Relaxed structures from a DFT study of the reaction NH3* → NH2* + H* on Mo(110) precovered with 10.7 O per nm²

They can include metastable forms and reference structures, such as a clean host or a free molecule. Learned potentials proposed many of the starting structures, and made any amorphous part.

A slab (Mo64O12), relaxed in rev-vdW-DF2 with the first 32 atoms held:
76
Lattice="10.9074 0 0 -3.6358 10.2836 0 0 0 22.5" pbc="T T F"
Mo 0 0 6
Mo 2.727 0 6
Mo 5.454 0 6
Mo 8.181 0 6
Mo -0.909 2.571 6
Mo 1.818 2.571 6
Mo 4.545 2.571 6
Mo 7.272 2.571 6
Mo -1.818 5.142 6
Mo 0.909 5.142 6
Mo 3.636 5.142 6
Mo 6.363 5.142 6
Mo -2.727 7.713 6
Mo 0 7.713 6
Mo 2.727 7.713 6
Mo 5.454 7.713 6
Mo 0.909 1.285 8.226
Mo 3.636 1.285 8.226
Mo 6.363 1.285 8.226
Mo 9.089 1.285 8.226
Mo 0 3.856 8.226
Mo 2.727 3.856 8.226
Mo 5.454 3.856 8.226
Mo 8.181 3.856 8.226
Mo -0.909 6.427 8.226
Mo 1.818 6.427 8.226
Mo 4.545 6.427 8.226
Mo 7.272 6.427 8.226
Mo -1.818 8.998 8.226
Mo 0.909 8.998 8.226
Mo 3.636 8.998 8.226
Mo 6.363 8.998 8.226
Mo -3.614 10.265 10.431
Mo -0.92 10.266 10.43
Mo 1.821 10.278 10.418
Mo 1.849 2.539 10.46
Mo 4.552 2.533 10.466
Mo -0.899 2.551 10.478
Mo 7.262 2.564 10.484
Mo -1.802 5.136 10.477
Mo 0.95 5.117 10.5
Mo 3.676 5.116 10.495
Mo 6.384 5.13 10.483
Mo -2.723 7.713 10.482
Mo 0.022 7.709 10.486
Mo 2.748 7.714 10.492
Mo 5.472 7.707 10.474
Mo 4.563 10.278 10.451
Mo 3.713 1.181 12.616
Mo 9.138 1.26 12.572
Mo 0.139 3.843 12.643
Mo 0.974 1.222 12.711
Mo 6.423 1.23 12.675
Mo 5.595 3.9 12.726
Mo 1.904 6.342 12.737
Mo -0.835 6.383 12.732
Mo 4.622 6.372 12.737
Mo 7.365 6.392 12.715
Mo -1.836 8.941 12.653
Mo 0.846 8.973 12.671
Mo 3.55 8.968 12.666
Mo 6.305 8.987 12.744
Mo 2.904 3.833 12.774
Mo 8.387 3.848 12.793
O 7.813 2.211 13.821
O 4.937 2.28 13.785
O 1.486 2.856 13.844
O 10.421 0.393 13.861
O 0.459 5.41 13.898
O 5.961 5.431 13.928
O 8.682 5.435 13.937
O 2.163 8.05 13.865
O -0.516 8.062 13.878
O 4.875 8.07 13.881
O 7.676 8.068 13.882
O 3.224 5.438 13.952
